Relaxed surfaces of CdLiIn3Bi4 (P-43m)

Miller indices refer to the conventional cell with roughly a = 6.7 Å. A slab's termination, or an adsorbate's site, needn't be the most stable one. Unless it was free, the lattice is the bulk crystal's, which may come from another functional.

A (110) slab (12 Bi, 3 Cd, 9 In and 3 Li atoms), relaxed in r2SCAN+rVV10 with the first 9 atoms held:
27
Lattice="6.7411 0 0 0 9.5334 0 0 0 26.4184" pbc="T T F"
In 3.371 2.383 12.038
Bi 1.656 4.767 11.997
In 3.371 7.15 12.038
Bi 1.656 0 12.08
Cd 0 0 14.422
Bi 5.085 2.342 14.422
In 0 4.767 14.422
Li 3.371 4.767 14.422
Bi 5.085 7.192 14.422
Bi 1.637 4.767 6.78
Bi 1.595 0 7.136
In 3.01 2.485 7.872
In 3.01 7.048 7.872
Cd 0.374 4.767 9.365
In 0.024 0 9.623
Li 3.484 0 9.627
Bi 5.221 2.518 9.757
Bi 5.221 7.016 9.757
Bi 1.837 0 16.633
In 3.487 2.437 16.899
Bi 1.679 4.767 16.86
In 3.487 7.096 16.899
In 6.375 0 18.488
Cd 6.127 4.767 18.588
Li 3.229 0 19.172
Bi 4.918 2.321 19.461
Bi 4.918 7.212 19.461

A (100) slab (16 Bi, 4 Cd, 12 In and 4 Li atoms), relaxed in r2SCAN+rVV10:
36
Lattice="6.7411 0 0 0 13.4822 0 0 0 27.9422" pbc="T T F"
In 2.595 8.393 7.74
Bi 4.859 1.956 8.628
Bi 2.051 11.587 8.678
Bi 1.044 5.778 8.863
Bi 5.596 8.044 8.908
Cd 0.065 0.028 9.216
In 3.448 0.092 10.493
In 6.528 3.549 10.517
Li 3.23 3.572 10.561
In 3.299 6.854 10.608
In 0.214 10.146 10.588
Li 3.578 10.073 10.73
Bi 1.553 1.759 12.143
Bi 5.222 11.922 12.259
Bi 4.929 5.188 12.383
Bi 1.775 8.534 12.482
In 3.145 3.469 13.92
Cd 6.685 6.865 13.949
Cd 0.056 0.124 13.993
In 3.596 10.21 14.023
Bi 4.966 1.793 15.46
Bi 1.812 11.929 15.559
Bi 1.519 5.181 15.684
Bi 5.188 8.5 15.799
Li 3.163 3.332 17.213
In 3.442 0.113 17.334
In 6.528 3.405 17.354
In 3.293 6.833 17.45
In 0.213 10.29 17.425
Li 3.511 10.313 17.381
Cd 6.676 6.769 18.726
Bi 1.145 1.303 19.034
Bi 5.697 12.519 19.079
Bi 4.69 4.846 19.265
Bi 1.882 8.697 19.314
In 4.146 1.652 20.202

A (210) slab (16 Bi, 4 Cd, 12 In and 4 Li atoms), relaxed in r2SCAN+rVV10 with the first 16 atoms held:
36
Lattice="6.7411 0 0 0 15.0736 0 0 0 28.0262" pbc="T T F"
In 3.371 6.029 11.752
In 0 13.566 11.752
Li 3.371 13.566 11.752
Bi 5.085 0.793 12.519
Bi 1.656 8.304 12.466
Cd 0 3.015 13.259
In 3.371 10.552 13.259
Bi 5.085 5.236 14
Bi 1.656 12.799 14.053
In 3.371 0 14.767
In 0 7.537 14.767
Li 3.371 7.537 14.767
Bi 1.656 2.274 15.481
Bi 5.085 9.837 15.534
In 3.371 4.522 16.274
Cd 0 12.059 16.274
Bi 4.718 2.461 7.796
Cd 6.658 0.79 8.835
Li 3.16 4.648 8.834
Bi 4.806 6.902 9.324
Bi 1.814 13.937 9.375
In 6.19 4.384 9.459
In 3.295 1.312 10.157
Bi 4.859 11.441 10.814
Cd 6.084 8.913 10.902
Bi 1.724 3.652 11.101
Li 5.15 2.277 15.599
Bi 5.152 14.384 16.984
Bi 1.485 6.636 17.202
In 2.83 9.25 17.286
In 0.122 1.561 17.901
Bi 5.403 4.125 18.441
In 2.839 13.633 18.55
Bi 1.354 11.208 18.763
In 3.474 2.3 19.341
Bi 1.5 0.549 20.281

A (221) slab (20 Bi, 5 Cd, 15 In and 5 Li atoms), relaxed in r2SCAN+rVV10 with the first 16 atoms held:
45
Lattice="9.5334 0 0 4.7667 14.3001 0 0 0 25.6952" pbc="T T F"
Bi 4.767 5.547 11.113
Bi 9.533 5.519 11.192
Li 4.767 0 11.724
In 2.383 7.15 11.724
In 7.15 7.15 11.724
Bi 2.342 1.617 12.296
Bi 7.192 1.617 12.296
In 4.767 3.178 12.848
Cd 9.533 3.178 12.848
Bi 4.767 11.903 13.36
Bi 9.533 11.875 13.439
Li 4.767 6.356 13.971
In 7.15 13.506 13.971
In 11.917 13.506 13.971
Bi 7.192 7.972 14.543
Bi 11.875 7.972 14.543
Bi 2.353 2.857 7.528
Bi 7.18 2.857 7.528
Li 9.533 1.068 7.591
Cd 4.767 3.721 8.847
In 9.533 3.924 8.812
Bi 9.533 13.229 8.756
Li 9.533 7.843 9.429
In 2.478 0.632 9.477
In 7.055 0.632 9.477
Bi 4.767 13.36 9.748
Bi 7.188 9.364 9.805
Bi 11.878 9.364 9.805
Cd 4.767 10.569 10.738
In 9.533 10.967 10.653
In 4.767 9.532 15.175
Cd 9.533 9.671 15.362
In 2.249 5.311 15.628
In 7.284 5.311 15.628
Bi 9.533 3.527 15.786
Bi 4.767 3.822 15.781
Li 4.767 12.503 16.229
Cd 4.767 0.984 16.639
Bi 2.129 0.096 16.801
Bi 7.405 0.096 16.801
In 7.273 11.66 17.747
In 11.794 11.66 17.747
Bi 4.767 10.081 18.053
Bi 9.533 9.97 18.252
In 9.533 1.759 18.434
